Relaxed structures from a DFT study of gaseous Zr(NMe2)3; name: tris(dimethylamido)zirconium

They can include metastable forms and fragments. An ion may have rearranged or come apart. Learned potentials proposed many of the starting structures.

The neutral form of Zr(NMe2)3 (6 C, 18 H, 3 N and 1 Zr atoms, doublet), relaxed in ωB97X-D3(BJ):
28
pbc="F F F"
Zr 0.134 -0.058 0.249
C 1.821 2.468 -0.871
N 0.873 1.828 0.011
C 0.253 2.754 0.942
H 2.246 1.739 -1.579
H 1.346 3.271 -1.469
H 2.661 2.928 -0.312
H 0.997 3.249 1.594
H -0.446 2.22 1.615
H -0.328 3.546 0.427
C -2.084 -1.677 1.175
N -1.772 -0.279 0.94
C -2.886 0.6 1.212
H -1.197 -2.312 0.986
H -2.898 -2.045 0.518
H -2.384 -1.866 2.224
H -3.205 0.546 2.272
H -2.617 1.645 0.993
H -3.767 0.348 0.59
C 2.362 -1.303 -1.124
N 0.97 -1.581 -0.819
C 0.511 -2.832 -1.376
H 2.546 -1.208 -2.213
H 3.039 -2.088 -0.733
H 2.682 -0.353 -0.653
H -0.555 -2.989 -1.151
H 0.622 -2.854 -2.478
H 1.074 -3.696 -0.971

The cation of Zr(NMe2)3 (6 C, 18 H, 3 N and 1 Zr atoms, charge +1, singlet), relaxed in ωB97X-D3(BJ):
28
pbc="F F F"
Zr 0.314 -0.135 0.592
C 1.678 2.321 -0.961
N 0.881 1.692 0.081
C 0.278 2.644 1.014
H 2.082 1.563 -1.646
H 1.061 3.02 -1.552
H 2.519 2.889 -0.528
H 1.047 3.25 1.522
H -0.29 2.113 1.807
H -0.431 3.323 0.511
C -1.961 -1.66 1.223
N -1.626 -0.26 0.968
C -2.773 0.634 1.019
H -1.05 -2.295 1.204
H -2.649 -2.066 0.462
H -2.421 -1.789 2.218
H -3.245 0.616 2.016
H -2.466 1.665 0.794
H -3.531 0.334 0.275
C 2.351 -1.271 -0.978
N 0.941 -1.518 -0.68
C 0.38 -2.647 -1.406
H 2.511 -1.015 -2.039
H 2.973 -2.148 -0.729
H 2.738 -0.419 -0.379
H -0.686 -2.767 -1.165
H 0.468 -2.491 -2.494
H 0.906 -3.583 -1.15

The anion of Zr(NMe2)3 (6 C, 18 H, 3 N and 1 Zr atoms, charge -1, singlet), relaxed in ωB97X-D3(BJ):
28
pbc="F F F"
Zr -0.002 0.006 -0.002
C 1.712 2.449 -0.853
N 0.718 1.948 0.061
C 0.286 2.94 1.011
H 1.987 1.675 -1.59
H 1.349 3.326 -1.433
H 2.646 2.764 -0.332
H 1.126 3.328 1.627
H -0.448 2.51 1.715
H -0.194 3.818 0.52
C -2.198 -1.787 1.279
N -1.824 -0.458 0.871
C -2.853 0.515 1.131
H -1.372 -2.496 1.1
H -3.091 -2.165 0.729
H -2.435 -1.844 2.365
H -3.082 0.609 2.218
H -2.547 1.511 0.767
H -3.807 0.269 0.615
C 2.527 -1.412 -1.147
N 1.106 -1.482 -0.929
C 0.527 -2.705 -1.422
H 2.793 -1.444 -2.229
H 3.071 -2.246 -0.651
H 2.939 -0.477 -0.729
H -0.567 -2.705 -1.27
H 0.694 -2.841 -2.513
H 0.938 -3.606 -0.911
